Relaxed structures from a DFT study of the reaction Mg* + BCl3(g) → [1 B in Mg's place, with 1 Cl adsorbed]* + MgCl2(g) at a top Mg atom (originally bonded to 5 O) on bare MgO(100)

They can include metastable forms and reference structures, such as a clean host or a free molecule. Learned potentials proposed many of the starting structures, and made any amorphous part.

A slab (BClMg47O48), relaxed in r2SCAN+rVV10 with the first 32 atoms held:
97
Lattice="11.8655 0 0 0 11.8655 0 0 0 25" pbc="T T F"
O 1.464 1.476 6
O 4.431 1.476 6
O 7.397 1.476 6
O 10.364 1.476 6
Mg 2.948 2.96 6.04
Mg 5.915 2.96 6.04
Mg 8.881 2.96 6.04
Mg 11.847 2.96 6.04
O 1.464 4.442 6
O 4.431 4.442 6
O 7.397 4.442 6
O 10.364 4.442 6
Mg 2.948 5.926 6.04
Mg 5.915 5.926 6.04
Mg 8.881 5.926 6.04
Mg 11.847 5.926 6.04
O 1.464 7.408 6
O 4.431 7.408 6
O 7.397 7.408 6
O 10.364 7.408 6
Mg 2.948 8.892 6.04
Mg 5.915 8.892 6.04
Mg 8.881 8.892 6.04
Mg 11.847 8.892 6.04
O 1.464 10.375 6
O 4.431 10.375 6
O 7.397 10.375 6
O 10.364 10.375 6
Mg 2.948 11.859 6.04
Mg 5.915 11.859 6.04
Mg 8.881 11.859 6.04
Mg 11.847 11.859 6.04
Mg 7.475 1.383 8.04
Mg 7.462 4.524 8.033
O 5.92 0.012 8.113
Mg 1.47 1.475 8.131
Mg 10.368 1.473 8.125
O 2.974 2.961 8.116
O 8.861 2.961 8.086
O 11.848 2.967 8.111
Mg 1.462 4.438 8.135
Mg 10.359 4.409 8.141
O 2.919 5.948 8.1
O 5.919 5.915 8.115
O 8.877 5.929 8.137
O 11.821 5.921 8.127
Mg 1.456 7.411 8.116
Mg 4.413 7.419 8.125
Mg 7.378 7.421 8.138
Mg 10.375 7.419 8.113
O 2.941 8.891 8.11
O 5.922 8.892 8.13
O 8.871 8.883 8.138
O 11.839 8.888 8.115
Mg 1.461 10.373 8.109
Mg 4.423 10.375 8.128
Mg 10.362 10.382 8.133
O 2.93 11.836 8.095
O 8.881 11.846 8.141
O 11.848 11.845 8.104
Mg 4.386 1.439 8.203
Mg 4.377 4.48 8.199
Mg 7.397 10.383 8.16
O 5.979 3.006 8.334
B 6.636 2.98 9.621
O 7.157 1.775 10.012
O 10.409 1.457 10.142
O 7.195 4.166 10.094
Mg 5.816 0.055 10.241
O 4.301 1.356 10.219
O 1.443 1.468 10.224
Mg 0.025 2.935 10.199
O 1.403 4.448 10.234
O 4.287 4.57 10.223
Mg 2.882 5.948 10.219
Mg 5.785 5.885 10.212
Mg 11.844 5.921 10.211
Mg 8.951 5.992 10.195
O 1.444 7.417 10.237
O 4.417 7.44 10.226
O 10.367 7.414 10.238
Mg 2.943 8.897 10.198
Mg 5.887 8.903 10.223
Mg 8.883 8.895 10.216
Mg 11.856 8.893 10.208
O 1.456 10.363 10.228
O 4.422 10.351 10.226
Mg 2.902 11.836 10.217
Mg 0.001 11.859 10.19
Mg 3.059 2.951 10.259
O 10.278 4.44 10.285
O 7.392 7.322 10.263
O 10.383 10.344 10.252
O 7.395 10.416 10.258
Mg 8.985 11.786 10.445
Mg 8.995 2.838 10.494
Cl 8.626 1.229 12.528

A slab (BClMg47O48), relaxed in r2SCAN+rVV10 with the first 32 atoms held:
97
Lattice="11.8655 0 0 0 11.8655 0 0 0 25" pbc="T T F"
O 1.464 1.476 6
O 4.431 1.476 6
O 7.397 1.476 6
O 10.364 1.476 6
Mg 2.948 2.96 6.04
Mg 5.915 2.96 6.04
Mg 8.881 2.96 6.04
Mg 11.847 2.96 6.04
O 1.464 4.442 6
O 4.431 4.442 6
O 7.397 4.442 6
O 10.364 4.442 6
Mg 2.948 5.926 6.04
Mg 5.915 5.926 6.04
Mg 8.881 5.926 6.04
Mg 11.847 5.926 6.04
O 1.464 7.408 6
O 4.431 7.408 6
O 7.397 7.408 6
O 10.364 7.408 6
Mg 2.948 8.892 6.04
Mg 5.915 8.892 6.04
Mg 8.881 8.892 6.04
Mg 11.847 8.892 6.04
O 1.464 10.375 6
O 4.431 10.375 6
O 7.397 10.375 6
O 10.364 10.375 6
Mg 2.948 11.859 6.04
Mg 5.915 11.859 6.04
Mg 8.881 11.859 6.04
Mg 11.847 11.859 6.04
Mg 4.32 4.5 8.045
Mg 7.501 4.494 8.017
O 5.912 0.018 8.124
Mg 1.475 1.481 8.147
Mg 10.379 1.457 8.12
O 2.972 2.968 8.117
O 8.872 2.959 8.104
O 11.837 2.955 8.113
Mg 1.464 4.431 8.148
Mg 10.381 4.42 8.129
O 2.941 5.928 8.138
O 5.921 5.919 8.102
O 8.882 5.926 8.124
O 11.827 5.925 8.119
Mg 1.465 7.401 8.135
Mg 4.405 7.415 8.135
Mg 7.386 7.424 8.117
Mg 10.379 7.422 8.106
O 2.942 8.883 8.12
O 5.913 8.882 8.126
O 8.877 8.873 8.12
O 11.845 8.887 8.114
Mg 1.462 10.374 8.116
Mg 4.428 10.385 8.141
Mg 7.39 10.378 8.14
Mg 10.37 10.371 8.115
O 2.928 11.838 8.106
O 8.9 11.828 8.1
O 11.849 11.85 8.114
Mg 4.379 1.444 8.229
Mg 7.436 1.419 8.196
O 5.97 3.017 8.328
B 5.965 3.672 9.61
O 4.786 4.234 10.009
O 7.159 4.242 10.063
O 7.524 1.338 10.221
O 4.309 1.356 10.245
O 1.44 1.469 10.247
O 10.392 1.461 10.22
Mg 8.85 2.832 10.204
Mg 11.857 2.938 10.213
O 1.414 4.44 10.169
O 10.255 4.436 10.248
Mg 11.835 5.917 10.202
Mg 5.866 6.032 10.234
Mg 8.955 5.993 10.181
O 1.427 7.427 10.25
O 4.408 7.382 10.234
O 10.366 7.413 10.229
Mg 2.937 8.898 10.207
Mg 5.897 8.935 10.216
Mg 8.885 8.894 10.203
Mg 11.847 8.9 10.208
O 4.421 10.335 10.237
O 7.405 10.313 10.239
O 1.452 10.363 10.235
O 10.371 10.355 10.237
Mg 2.92 11.822 10.232
Mg 8.905 11.798 10.219
Mg 11.853 11.859 10.205
Mg 5.905 0.114 10.269
O 7.407 7.33 10.252
Mg 3.014 2.909 10.405
Mg 2.812 5.977 10.464
Cl 3.336 4.812 12.512

A slab (BClMg47O48), relaxed in r2SCAN+rVV10 with the first 32 atoms held:
97
Lattice="11.8655 0 0 0 11.8655 0 0 0 25" pbc="T T F"
O 1.464 1.476 6
O 4.431 1.476 6
O 7.397 1.476 6
O 10.364 1.476 6
Mg 2.948 2.96 6.04
Mg 5.915 2.96 6.04
Mg 8.881 2.96 6.04
Mg 11.847 2.96 6.04
O 1.464 4.442 6
O 4.431 4.442 6
O 7.397 4.442 6
O 10.364 4.442 6
Mg 2.948 5.926 6.04
Mg 5.915 5.926 6.04
Mg 8.881 5.926 6.04
Mg 11.847 5.926 6.04
O 1.464 7.408 6
O 4.431 7.408 6
O 7.397 7.408 6
O 10.364 7.408 6
Mg 2.948 8.892 6.04
Mg 5.915 8.892 6.04
Mg 8.881 8.892 6.04
Mg 11.847 8.892 6.04
O 1.464 10.375 6
O 4.431 10.375 6
O 7.397 10.375 6
O 10.364 10.375 6
Mg 2.948 11.859 6.04
Mg 5.915 11.859 6.04
Mg 8.881 11.859 6.04
Mg 11.847 11.859 6.04
Mg 4.349 4.507 8.033
Mg 7.491 4.52 8.04
O 5.912 0.019 8.115
Mg 1.454 1.458 8.126
Mg 10.363 1.468 8.128
O 2.958 2.964 8.115
O 8.862 2.965 8.113
O 11.847 2.967 8.129
Mg 1.452 4.423 8.137
O 2.945 5.922 8.138
O 5.913 5.906 8.087
O 8.893 5.926 8.141
O 11.856 5.916 8.138
Mg 1.454 7.42 8.113
Mg 4.465 7.404 8.141
Mg 7.402 7.413 8.125
Mg 10.357 7.407 8.133
O 2.953 8.866 8.127
O 5.906 8.893 8.111
O 8.894 8.892 8.104
O 11.851 8.884 8.115
Mg 1.462 10.366 8.116
Mg 4.436 10.372 8.134
Mg 7.398 10.38 8.131
Mg 10.366 10.371 8.109
O 2.925 11.829 8.1
O 8.902 11.84 8.095
O 11.848 11.851 8.11
Mg 4.394 1.422 8.199
Mg 7.434 1.43 8.203
Mg 10.356 4.442 8.159
O 5.866 3.023 8.333
B 5.892 3.679 9.62
O 7.098 4.2 10.011
O 4.707 4.239 10.094
O 7.416 7.455 10.142
O 4.304 1.331 10.223
O 7.517 1.346 10.218
O 1.433 1.462 10.225
O 10.387 1.467 10.226
Mg 2.988 2.829 10.211
Mg 8.817 2.861 10.241
Mg 11.835 2.933 10.223
Mg 11.844 5.928 10.216
Mg 2.882 5.996 10.195
O 1.459 7.412 10.238
Mg 2.953 8.889 10.211
Mg 5.939 8.934 10.198
Mg 8.88 8.911 10.191
Mg 11.846 8.901 10.208
O 4.425 10.313 10.233
O 1.457 10.355 10.237
O 7.405 10.353 10.224
O 10.376 10.366 10.228
Mg 2.925 11.792 10.219
Mg 8.903 11.812 10.217
Mg 11.842 11.854 10.198
Mg 5.922 0.103 10.258
O 1.552 4.438 10.263
O 10.324 4.44 10.258
O 4.435 7.322 10.285
O 10.395 7.429 10.253
Mg 8.954 6.031 10.447
Mg 6.036 6.039 10.49
Cl 7.653 5.667 12.527

A slab (BClMg47O48), relaxed in r2SCAN+rVV10 with the first 32 atoms held:
97
Lattice="11.8655 0 0 0 11.8655 0 0 0 25" pbc="T T F"
O 1.464 1.476 6
O 4.431 1.476 6
O 7.397 1.476 6
O 10.364 1.476 6
Mg 2.948 2.96 6.04
Mg 5.915 2.96 6.04
Mg 8.881 2.96 6.04
Mg 11.847 2.96 6.04
O 1.464 4.442 6
O 4.431 4.442 6
O 7.397 4.442 6
O 10.364 4.442 6
Mg 2.948 5.926 6.04
Mg 5.915 5.926 6.04
Mg 8.881 5.926 6.04
Mg 11.847 5.926 6.04
O 1.464 7.408 6
O 4.431 7.408 6
O 7.397 7.408 6
O 10.364 7.408 6
Mg 2.948 8.892 6.04
Mg 5.915 8.892 6.04
Mg 8.881 8.892 6.04
Mg 11.847 8.892 6.04
O 1.464 10.375 6
O 4.431 10.375 6
O 7.397 10.375 6
O 10.364 10.375 6
Mg 2.948 11.859 6.04
Mg 5.915 11.859 6.04
Mg 8.881 11.859 6.04
Mg 11.847 11.859 6.04
Mg 4.358 4.515 8.04
Mg 7.471 4.515 8.04
O 5.914 0.023 8.117
Mg 1.462 1.46 8.128
Mg 10.367 1.459 8.128
O 2.967 2.966 8.117
O 8.862 2.966 8.117
O 11.847 2.967 8.131
Mg 1.461 4.426 8.141
Mg 10.368 4.426 8.141
O 2.937 5.92 8.137
O 5.914 5.908 8.064
O 8.891 5.92 8.136
O 11.847 5.912 8.135
Mg 1.459 7.42 8.114
Mg 4.456 7.407 8.139
Mg 7.372 7.407 8.139
Mg 10.369 7.42 8.114
O 2.943 8.878 8.114
O 5.914 8.89 8.121
O 8.885 8.878 8.114
O 11.847 8.885 8.111
Mg 1.465 10.369 8.113
Mg 4.434 10.374 8.138
Mg 7.394 10.374 8.138
Mg 10.364 10.369 8.113
O 2.927 11.835 8.099
O 8.902 11.835 8.099
O 11.847 11.851 8.11
Mg 4.396 1.428 8.208
Mg 7.432 1.428 8.208
O 5.915 3.053 8.373
B 5.914 3.731 9.659
O 4.706 4.26 10.082
O 7.123 4.26 10.082
O 4.306 1.337 10.223
O 7.523 1.336 10.223
O 1.437 1.465 10.225
O 10.392 1.465 10.225
Mg 3.004 2.841 10.228
Mg 8.826 2.84 10.227
Mg 11.847 2.928 10.223
Mg 11.847 5.931 10.215
Mg 2.882 6.009 10.219
Mg 8.946 6.009 10.218
O 1.444 7.414 10.234
O 4.396 7.378 10.21
O 7.432 7.377 10.212
O 10.384 7.414 10.234
Mg 2.952 8.895 10.206
Mg 5.914 8.925 10.227
Mg 8.877 8.895 10.205
Mg 11.847 8.899 10.205
O 4.425 10.33 10.23
O 7.404 10.329 10.23
O 1.454 10.357 10.231
O 10.375 10.358 10.232
Mg 2.927 11.798 10.223
Mg 8.902 11.798 10.223
Mg 11.847 11.85 10.2
Mg 5.914 0.102 10.268
O 1.538 4.442 10.261
O 10.291 4.441 10.261
Mg 5.913 6.072 10.625
Cl 5.901 5.897 12.918
